Relaxed surfaces of SiMnFe6 (Pm-3)

Miller indices refer to the conventional cell with roughly a = 4.6 Å. A slab's termination, or an adsorbate's site, needn't be the most stable one. Unless it was free, the lattice is the bulk crystal's, which may come from another functional.

A (100) slab (18 Fe, 3 Mn and 3 Si atoms, net moment 35.3 μB), relaxed in r2SCAN with the first 8 atoms held:
24
Lattice="4.5565 0 0 0 4.5565 0 0 0 26.8202" pbc="T T F"
Fe 0 2.278 11.697
Fe 1.129 0 12.845
Fe 3.427 0 12.845
Mn 2.278 2.278 12.845
Fe 0 2.278 13.994
Si 0 0 15.124
Fe 2.278 1.129 15.124
Fe 2.278 3.427 15.124
Fe 0 2.278 7.121
Mn 2.278 2.278 8.16
Fe 1.114 0 8.422
Fe 3.442 0 8.422
Fe 0 2.278 9.385
Fe 2.278 1.133 10.547
Fe 2.278 3.423 10.547
Si 0 0 10.65
Fe 0 2.278 16.333
Fe 1.132 0 17.327
Fe 3.425 0 17.327
Mn 2.278 2.278 17.373
Fe 0 2.278 18.774
Fe 2.278 1.118 19.493
Fe 2.278 3.439 19.493
Si 0 0 19.596

A (111) slab (48 Fe, 8 Mn and 8 Si atoms, net moment 93.3 μB), relaxed in r2SCAN:
64
Lattice="6.4439 0 0 0 11.1612 0 0 0 24.8029" pbc="T T F"
Mn 6.414 11.137 7.085
Fe 5.056 7.783 7.827
Fe 3.741 0.348 7.891
Fe 1.601 2.125 7.879
Fe 4.23 2.951 7.854
Fe 0.493 5.98 7.864
Fe 1.06 8.725 7.892
Si 6.42 3.736 8.641
Si 3.262 9.273 8.656
Fe 2.491 4.196 9.025
Fe 4.763 5.66 9.044
Fe 1.595 0.051 9.063
Fe 5.598 1.349 9.072
Fe 2.375 6.909 9.055
Fe 5.711 9.748 9.104
Mn 3.206 1.867 9.843
Mn 0.015 7.435 9.841
Fe 4.786 3.785 10.448
Fe 0.764 2.276 10.461
Fe 0.873 5.109 10.452
Fe 4.004 7.831 10.46
Fe 1.585 9.354 10.465
Fe 4.096 10.711 10.46
Si 0.002 0 11.109
Si 3.216 5.581 11.104
Fe 2.393 0.449 11.737
Fe 4.851 1.852 11.733
Fe 2.407 3.285 11.739
Fe 5.626 6.035 11.74
Fe 1.631 7.435 11.746
Fe 5.64 8.851 11.744
Mn 6.434 3.724 12.404
Mn 3.232 9.297 12.399
Fe 4.815 0.008 13.07
Fe 0.829 1.411 13.066
Fe 4.026 4.17 13.059
Fe 1.591 5.587 13.057
Fe 4.04 6.986 13.063
Fe 0.815 9.737 13.064
Si 3.22 1.86 13.694
Si 0.005 7.441 13.699
Fe 5.57 2.311 14.343
Fe 1.637 3.667 14.337
Fe 5.662 5.19 14.343
Fe 2.458 10.746 14.342
Fe 2.349 7.912 14.351
Fe 4.88 9.236 14.355
Mn 3.207 5.586 14.962
Mn 0.016 11.154 14.96
Fe 4.068 0.511 15.731
Fe 1.627 1.81 15.74
Fe 3.955 3.273 15.699
Fe 0.847 6.113 15.748
Fe 4.903 7.362 15.758
Fe 0.731 8.825 15.778
Si 6.404 3.749 16.147
Si 3.246 9.285 16.162
Fe 5.925 1.512 16.912
Fe 2.162 4.297 16.91
Fe 2.729 7.041 16.939
Fe 5.436 10.07 16.949
Fe 1.621 10.897 16.924
Fe 4.61 5.239 16.976
Mn 3.252 1.884 17.718

A (211) slab (36 Fe, 6 Mn and 6 Si atoms, net moment 69.8 μB), relaxed in r2SCAN:
48
Lattice="6.4439 0 0 0 7.8922 0 0 0 24.5191" pbc="T T F"
Fe 2.084 3.533 7.314
Fe 4.131 7.597 7.282
Mn 0.084 6.463 7.416
Fe 4.726 4.374 7.542
Fe 1.749 0.544 7.607
Si 6.316 2.544 7.724
Fe 3.867 2.072 8.158
Fe 2.599 6.031 8.166
Fe 5.573 0.66 8.994
Fe 0.829 4.656 9.038
Fe 1.589 1.958 9.409
Fe 4.862 5.923 9.361
Si 3.242 0.046 9.612
Mn 3.215 3.985 9.55
Fe 0.844 7.236 9.854
Fe 5.656 3.338 9.994
Fe 4.023 2.001 10.9
Fe 2.406 5.955 10.905
Mn 6.434 1.291 11.302
Fe 1.6 3.282 11.335
Si 0.011 5.261 11.322
Fe 4.873 7.192 11.327
Fe 2.413 0.703 11.835
Fe 4.048 4.622 11.814
Fe 5.618 3.27 12.705
Fe 0.809 7.189 12.684
Fe 4.793 0.7 13.192
Si 3.211 2.631 13.197
Fe 1.622 4.61 13.184
Mn 3.232 6.601 13.217
Fe 0.816 1.937 13.614
Fe 5.643 5.891 13.619
Fe 4.01 4.554 14.525
Fe 2.378 0.656 14.665
Si 6.424 7.846 14.907
Mn 0.007 3.907 14.969
Fe 1.633 5.934 15.11
Fe 4.804 1.969 15.158
Fe 2.393 3.236 15.481
Fe 4.093 7.232 15.525
Fe 0.623 1.862 16.353
Fe 5.798 5.82 16.361
Si 3.35 5.348 16.795
Fe 1.473 7.349 16.912
Fe 4.939 3.518 16.977
Mn 3.138 1.429 17.103
Fe 5.535 0.295 17.237
Fe 1.138 4.359 17.205

A (110) slab (24 Fe, 4 Mn and 4 Si atoms, net moment 46.6 μB), relaxed in r2SCAN with the first 12 atoms held:
32
Lattice="4.5565 0 0 0 6.4439 0 0 0 26.3692" pbc="T T F"
Fe 2.278 4.021 11.161
Fe 0 5.632 11.174
Fe 1.129 1.611 11.973
Fe 3.427 1.611 11.973
Fe 0 4.034 12.772
Fe 2.278 5.645 12.785
Si 0 0 13.584
Mn 2.278 3.222 13.584
Fe 2.278 0.799 14.383
Fe 0 2.41 14.396
Fe 1.129 4.833 15.195
Fe 3.427 4.833 15.195
Mn 2.278 3.393 7.023
Si 0 0.039 7.383
Fe 2.278 0.583 7.871
Fe 0 2.511 7.969
Fe 1.127 4.837 8.863
Fe 3.429 4.837 8.863
Fe 2.278 2.417 9.429
Fe 0 0.914 9.611
Mn 2.278 0.031 10.377
Si 0 3.238 10.411
Fe 0 0.753 16.002
Fe 2.278 2.473 16.017
Si 0 3.268 16.732
Mn 2.278 6.401 16.756
Fe 2.278 4.026 17.817
Fe 0 5.611 17.819
Fe 1.137 1.649 18.221
Fe 3.42 1.649 18.221
Fe 0 3.705 19.176
Fe 2.278 5.987 19.209

A (201) slab (72 Fe, 12 Mn and 12 Si atoms, net moment 140.5 μB), relaxed in r2SCAN:
96
Lattice="9.1131 0 0 0 10.1888 0 0 0 26.5065" pbc="T T F"
Mn 2.278 1.089 7.045
Fe 2.278 7.019 7.759
Fe 6.835 7.011 7.756
Fe 0.006 5.753 8.13
Fe 4.551 5.753 8.13
Si 4.558 8.177 8.123
Si 9.111 8.177 8.123
Fe 4.624 0.64 8.164
Fe 9.045 0.64 8.164
Fe 1.121 2.954 8.426
Fe 3.436 2.954 8.426
Fe 5.668 2.971 8.398
Fe 8.001 2.971 8.398
Fe 2.278 9.099 8.651
Fe 6.835 9.081 8.676
Mn 2.278 5.022 9.089
Mn 6.835 5.04 9.079
Fe 6.835 1.011 9.617
Fe 2.278 1.012 9.677
Fe 4.562 4.579 10.149
Fe 9.107 4.579 10.149
Fe 0.004 9.664 10.124
Fe 4.553 9.664 10.124
Fe 1.13 7.124 10.182
Fe 3.427 7.124 10.182
Fe 5.684 7.132 10.186
Fe 7.985 7.132 10.186
Si 0 1.977 10.382
Si 4.557 1.977 10.382
Fe 6.835 3.007 10.741
Fe 2.278 3.003 10.785
Mn 2.278 9.168 11.209
Mn 6.835 9.18 11.209
Fe 2.278 5.126 11.667
Fe 6.835 5.124 11.662
Si 4.558 6.148 12.192
Si 9.112 6.148 12.192
Fe 0.003 8.681 12.243
Fe 4.553 8.681 12.243
Fe 1.134 0.976 12.313
Fe 3.423 0.976 12.313
Fe 5.69 0.974 12.306
Fe 7.98 0.974 12.306
Fe 0.005 3.643 12.255
Fe 4.551 3.643 12.255
Fe 2.278 7.121 12.736
Fe 6.835 7.125 12.732
Mn 6.835 3.056 13.238
Mn 2.278 3.057 13.269
Fe 2.278 9.177 13.775
Fe 6.835 9.181 13.771
Fe 1.134 5.139 14.2
Fe 3.423 5.139 14.2
Fe 5.69 5.137 14.193
Fe 7.979 5.137 14.193
Fe 4.562 2.47 14.251
Fe 9.108 2.47 14.251
Fe 4.56 7.621 14.263
Fe 9.11 7.621 14.263
Si 0.001 10.154 14.314
Si 4.555 10.154 14.314
Fe 2.278 0.989 14.845
Fe 6.835 0.988 14.84
Mn 2.278 7.122 15.297
Mn 6.835 7.134 15.297
Fe 6.835 3.111 15.721
Fe 2.278 3.106 15.765
Si 0 4.136 16.125
Si 4.556 4.136 16.125
Fe 1.128 9.17 16.32
Fe 3.429 9.17 16.32
Fe 5.687 9.178 16.325
Fe 7.983 9.178 16.325
Fe 0.006 1.534 16.357
Fe 4.551 1.534 16.357
Fe 4.56 6.638 16.383
Fe 9.109 6.638 16.383
Fe 6.835 5.101 16.829
Fe 2.278 5.102 16.889
Mn 2.278 1.073 17.427
Mn 6.835 1.091 17.418
Fe 2.278 7.221 17.831
Fe 6.835 7.203 17.855
Fe 1.112 3.142 18.108
Fe 3.445 3.142 18.108
Fe 5.677 3.159 18.081
Fe 7.992 3.159 18.081
Fe 0.068 5.473 18.342
Fe 4.489 5.473 18.342
Fe 4.562 0.36 18.376
Fe 9.108 0.36 18.376
Si 0.002 8.125 18.384
Si 4.555 8.125 18.384
Fe 6.835 9.284 18.748
Fe 2.278 9.291 18.751
Mn 6.835 5.025 19.462

A (210) slab (72 Fe, 12 Mn and 12 Si atoms, net moment 139.3 μB), relaxed in r2SCAN:
96
Lattice="4.5565 0 0 0 20.3775 0 0 0 26.5065" pbc="T T F"
Si 0 20.279 7.412
Fe 0 14.577 7.725
Fe 0 4.325 7.752
Mn 2.278 3.007 7.864
Mn 2.278 13.265 7.892
Fe 2.278 0.296 8.071
Fe 2.278 5.565 8.15
Fe 2.278 10.482 8.097
Fe 2.278 15.812 8.151
Fe 1.155 8.127 8.35
Fe 3.402 8.127 8.35
Fe 1.148 18.335 8.351
Fe 3.409 18.335 8.351
Fe 0 2.082 8.623
Fe 0 12.391 8.724
Si 0 6.164 9.287
Si 0 16.364 9.318
Fe 0 10.219 9.548
Fe 0 0.077 9.817
Fe 2.278 1.562 10.084
Fe 1.135 4.056 10.113
Fe 3.422 4.056 10.113
Fe 2.278 11.76 10.06
Fe 2.278 6.61 10.166
Fe 1.133 14.253 10.162
Fe 3.424 14.253 10.162
Fe 2.278 16.818 10.187
Mn 2.278 9.217 10.285
Mn 2.278 19.397 10.305
Fe 0 8.214 10.766
Fe 0 18.372 10.781
Si 0 2.087 11.218
Si 0 12.208 11.222
Fe 0 6.136 11.723
Fe 0 16.326 11.774
Fe 2.278 2.523 12.212
Mn 2.278 5.063 12.181
Fe 2.278 7.614 12.247
Fe 2.278 12.706 12.204
Mn 2.278 15.26 12.211
Fe 1.127 0.049 12.284
Fe 3.429 0.049 12.284
Fe 1.128 10.204 12.263
Fe 3.428 10.204 12.263
Fe 2.278 17.812 12.276
Fe 0 14.24 12.737
Fe 0 4.074 12.759
Si 0 8.132 13.248
Si 0 18.359 13.259
Fe 0 2.039 13.747
Fe 0 12.251 13.769
Fe 1.127 6.064 14.223
Fe 3.429 6.064 14.223
Fe 2.278 8.679 14.23
Fe 1.128 16.287 14.244
Fe 3.428 16.287 14.244
Mn 2.278 1.051 14.326
Fe 2.278 3.59 14.294
Mn 2.278 11.23 14.296
Fe 2.278 13.785 14.303
Fe 2.278 18.876 14.259
Fe 0 10.165 14.732
Fe 0 20.354 14.783
Si 0 4.026 15.288
Si 0 14.282 15.285
Fe 0 8.119 15.725
Fe 0 18.277 15.741
Mn 2.278 7.093 16.202
Mn 2.278 17.274 16.221
Fe 2.278 9.673 16.319
Fe 1.133 12.238 16.345
Fe 3.424 12.238 16.345
Fe 2.278 19.88 16.34
Fe 1.135 2.058 16.393
Fe 3.422 2.058 16.393
Fe 2.278 4.551 16.423
Fe 2.278 14.731 16.447
Fe 0 6.037 16.689
Fe 0 16.272 16.958
Si 0 10.126 17.188
Si 0 20.327 17.219
Fe 0 14.099 17.783
Fe 0 4.031 17.884
Fe 1.148 8.156 18.155
Fe 3.409 8.156 18.155
Fe 1.155 18.364 18.157
Fe 3.402 18.364 18.157
Fe 2.278 0.549 18.357
Fe 2.278 5.817 18.436
Fe 2.278 10.679 18.355
Fe 2.278 16.009 18.41
Mn 2.278 3.106 18.643
Mn 2.278 13.226 18.615
Fe 0 1.788 18.755
Fe 0 11.913 18.782
Si 0 6.212 19.095

A (312) slab (54 Fe, 9 Mn and 9 Si atoms, net moment 106.5 μB), relaxed in r2SCAN:
72
Lattice="7.8922 0 0 -2.6307 9.8433 0 0 0 24.6468" pbc="T T F"
Fe 4.261 8.439 7.233
Mn -1.485 6.934 7.299
Fe 0.928 0.632 7.478
Fe 3.599 4.943 7.503
Si 2.365 7.102 7.574
Fe 2.071 9.61 7.593
Fe 0.524 5.316 7.764
Fe -0.378 2.893 7.876
Fe 4.604 2.481 8.165
Fe 6.048 4.608 8.506
Mn 6.63 0.72 8.585
Fe 2.066 3.34 8.596
Fe 0.519 8.236 8.639
Si 2.863 0.885 8.763
Fe -2.093 8.769 8.989
Fe 4.6 6.437 9.066
Fe 1.912 5.76 9.564
Fe 3.296 8.225 9.637
Fe 0.787 1.785 9.821
Fe -0.662 6.609 9.831
Mn 3.968 4.213 9.944
Si 0.028 4.173 10.01
Fe 4.668 0.205 10.208
Fe 5.901 2.585 10.167
Fe -0.684 9.32 10.741
Fe 3.339 1.941 10.874
Fe 7.252 0.355 11.048
Mn 1.278 7.747 11.063
Si 5.265 7.709 11.131
Fe 5.948 5.272 11.157
Fe 1.99 3.7 11.449
Fe 3.264 6.157 11.426
Fe -0.678 2.964 12.042
Fe 0.676 5.45 12.029
Mn 1.315 1.406 12.323
Si 5.261 1.406 12.323
Fe 3.298 8.811 12.286
Fe 4.594 3.845 12.361
Fe -0.676 7.206 12.618
Fe 0.678 9.692 12.605
Fe 4.628 6.499 13.22
Fe -1.99 8.956 13.197
Si 2.627 4.947 13.515
Fe 1.944 7.384 13.49
Fe 3.271 2.457 13.599
Mn -1.278 4.909 13.584
Fe 7.184 0.872 13.773
Fe 0.684 3.336 13.906
Fe 5.855 2.608 14.438
Fe 4.622 0.228 14.479
Si -0.028 8.483 14.637
Mn 3.924 8.442 14.703
Fe 1.844 1.027 14.826
Fe 0.662 6.047 14.816
Fe 4.596 4.431 15.01
Fe 5.98 6.896 15.082
Fe 3.292 6.218 15.58
Fe 2.093 3.887 15.657
Si -0.232 1.928 15.883
Fe -0.519 4.42 16.008
Mn 3.893 2.093 16.062
Fe 1.844 8.048 16.141
Fe -2.066 9.315 16.051
Fe 5.919 0.331 16.482
Fe 0.378 9.763 16.771
Fe -0.524 7.34 16.882
Fe 5.821 3.046 17.054
Si 5.527 5.553 17.073
Fe 4.293 7.713 17.143
Fe 1.702 2.181 17.169
Mn 1.485 5.721 17.348
Fe 3.632 4.217 17.414

A (321) slab (54 Fe, 9 Mn and 9 Si atoms, net moment 104.8 μB), relaxed in r2SCAN with the first 30 atoms held:
72
Lattice="7.8922 0 0 2.6307 9.8433 0 0 0 24.9486" pbc="T T F"
Fe 7.229 4.387 10.497
Fe 5.925 6.854 10.502
Fe 1.967 1.061 10.804
Fe 3.294 5.97 10.793
Mn 3.946 8.437 10.799
Si 7.892 8.437 10.799
Fe 7.229 0.177 11.095
Fe 5.925 2.644 11.1
Fe 4.598 0.871 11.715
Fe 3.294 3.338 11.72
Fe 0.663 2.455 12.011
Mn 1.315 4.922 12.016
Si 5.261 4.922 12.016
Fe 9.86 7.388 12.022
Fe 7.229 6.505 12.313
Fe 5.925 8.972 12.318
Fe 4.598 7.199 12.932
Fe 3.294 9.666 12.937
Si 2.631 1.406 13.234
Mn 6.577 1.406 13.234
Fe 7.229 3.873 13.239
Fe 8.555 8.783 13.229
Fe 4.598 2.99 13.531
Fe 3.294 5.456 13.536
Fe 1.967 3.684 14.15
Fe 8.555 6.151 14.155
Fe 5.925 5.267 14.447
Fe 4.598 0.358 14.457
Si 2.631 7.734 14.452
Mn 6.577 7.734 14.452
Mn 9.27 9.032 7.056
Fe 7.553 1.623 7.265
Fe 4.467 1.058 7.366
Fe 8.763 6.453 7.407
Si 5.266 9.383 7.36
Fe 3.704 3.544 7.583
Fe 8.422 3.997 8.054
Mn 6.371 5.571 8.149
Fe 2.059 1.806 8.153
Fe 7.214 8.045 8.309
Fe 6.037 2.963 8.428
Si 2.75 5.617 8.518
Fe 4.487 7.456 8.555
Fe 3.33 9.788 8.742
Fe 5.911 0.484 9.19
Fe 9.861 7.94 9.298
Mn 3.973 2.086 9.634
Si 7.915 2.109 9.683
Fe 4.645 4.483 9.668
Fe 5.998 9.451 9.677
Fe 8.511 6.185 9.847
Fe 1.946 3.7 9.867
Fe 0.681 1.91 14.759
Fe 4.651 9.346 14.874
Fe 7.279 0.123 15.436
Fe 5.922 2.593 15.402
Fe 3.24 1.844 15.569
Si 7.877 4.183 15.57
Mn 3.916 4.259 15.592
Fe 4.597 6.778 15.816
Fe 8.51 8.16 15.905
Fe 1.999 5.914 16.094
Fe 7.161 6.341 16.495
Fe 6.11 8.808 16.696
Si 5.276 0.622 16.783
Fe 1.836 3.42 16.836
Fe 3.069 8.205 16.858
Mn 1.592 0.785 17.147
Fe 7.357 2.13 17.107
Fe 5.93 4.332 17.107
Fe 4.145 2.702 17.579
Fe 3.796 5.441 17.719

A (221) slab (42 Fe, 7 Mn and 7 Si atoms, net moment 82.1 μB), relaxed in r2SCAN with the first 20 atoms held:
56
Lattice="6.4439 0 0 3.222 9.6659 0 0 0 24.542" pbc="T T F"
Fe 7.256 2.951 10.567
Mn 6.444 5.37 10.561
Fe 5.632 7.789 10.554
Fe 4.833 1.62 10.944
Fe 0.799 0.266 11.327
Fe 2.423 5.104 11.314
Si 3.222 7.518 11.32
Fe 4.833 3.75 11.697
Mn 3.222 0 12.08
Fe 2.41 2.419 12.073
Fe 7.256 7.247 12.086
Fe 4.833 5.916 12.462
Si 6.444 2.148 12.839
Fe 7.243 4.562 12.845
Fe 8.867 9.4 12.832
Fe 4.833 8.046 13.215
Fe 4.034 1.877 13.605
Mn 3.222 4.296 13.598
Fe 2.41 6.715 13.592
Fe 1.611 0.546 13.981
Fe 1.482 0.072 7.368
Mn 3.139 6.527 7.387
Fe 3.716 3.97 7.585
Fe 8.619 8.976 7.619
Fe 1.73 2.479 8.042
Fe 5.908 6.207 8.222
Fe 4.078 1.467 8.267
Si 6.474 8.604 8.458
Fe 1.664 4.696 8.768
Mn 6.415 1.106 9.02
Fe 5.575 3.57 8.999
Fe 3.937 8.315 9.059
Fe 8.05 6.937 9.435
Fe 4.066 5.638 9.68
Fe 2.467 0.84 9.798
Si 3.254 3.214 9.913
Fe 8.086 9.094 10.232
Si 6.419 6.464 14.301
Fe 7.192 8.885 14.39
Fe 5.638 3.952 14.494
Fe 1.544 2.723 14.675
Fe 5.741 1.286 15.053
Mn 3.222 8.582 15.053
Fe 4.132 6.184 15.193
Fe 8.039 4.993 15.331
Si 3.17 1.184 15.822
Fe 3.74 3.572 15.933
Fe 5.585 8.229 15.952
Fe 7.936 7.171 16.202
Fe 0.971 0.6 16.649
Fe 5.864 5.295 16.56
Fe 8.134 9.493 16.879
Fe 1.567 3.241 16.968
Mn 5.559 2.523 17.216
Si 3.027 5.393 17.241
Fe 3.61 7.735 17.348
